Relaxed point defects in HgGaSbTe (R3m)

Each is one defect in a periodic cell, named by the atoms that it adds and removes. Nearby atoms may have rearranged, and its site needn't be the most stable one. Unless it was free, the lattice is the bulk crystal's, which may come from another functional.

One interstitial Ag atom (AgGa12Hg12Sb12Te12, charge +1), loosely relaxed in r2SCAN+rVV10:
49
Lattice="-8.8442 2.5531 -7.4033 -2.211 -8.9358 -7.4033 -11.0552 1.2765 7.4033" pbc="T T T"
Sb -11.099 -6.374 -12.075
Ga -11.061 -3.827 -11.271
Te -15.477 -3.884 -8.653
Te -4.407 -7.518 -8.631
Te -10.994 -3.858 -8.642
Te -6.66 -3.918 -8.627
Te -8.546 -0.082 -8.608
Hg -8.826 -5.217 -7.357
Hg -22.037 -5.07 -7.384
Hg -17.68 -5.116 -7.391
Hg -13.205 -5.044 -7.386
Hg -10.846 -1.329 -7.393
Hg -15.682 -1.435 -7.285
Sb -17.719 -5.08 -4.681
Sb -13.286 -5.102 -4.677
Sb -8.875 -5.109 -4.654
Sb -19.924 -1.263 -4.652
Sb -11.065 -1.264 -4.675
Sb -13.284 2.553 -4.666
Sb -4.439 -5.09 -4.602
Sb -15.499 -1.27 -4.6
Sb -6.654 -1.26 -4.586
Ga -15.506 -6.354 -3.887
Ga -11.08 -6.377 -3.87
Ga -6.661 -6.377 -3.881
Ga -13.267 -2.554 -3.888
Ga -8.872 -2.559 -3.866
Ga -17.711 -2.538 -3.854
Ga -15.503 1.296 -3.869
Ga -11.077 1.28 -3.851
Ga -6.657 1.323 -3.885
Ga -4.448 -2.539 -3.792
Ag -2.114 -1.361 -1.69
Te -13.203 -2.57 -1.251
Te -6.574 1.222 -1.258
Te -11.036 -6.377 -1.244
Te -4.518 -2.721 -1.15
Te -8.844 -2.543 -1.235
Te -15.43 1.263 -1.233
Te -10.967 1.314 -1.224
Hg -13.139 0.007 -0.069
Hg -10.985 -3.846 0.043
Hg -4.356 -0.068 0.017
Hg -8.752 0.011 0.025
Hg -15.406 -3.587 0.116
Hg -17.323 -0.242 0.165
Sb -13.308 0.014 2.691
Sb -8.87 0.011 2.733
Ga -11.067 -1.263 3.549
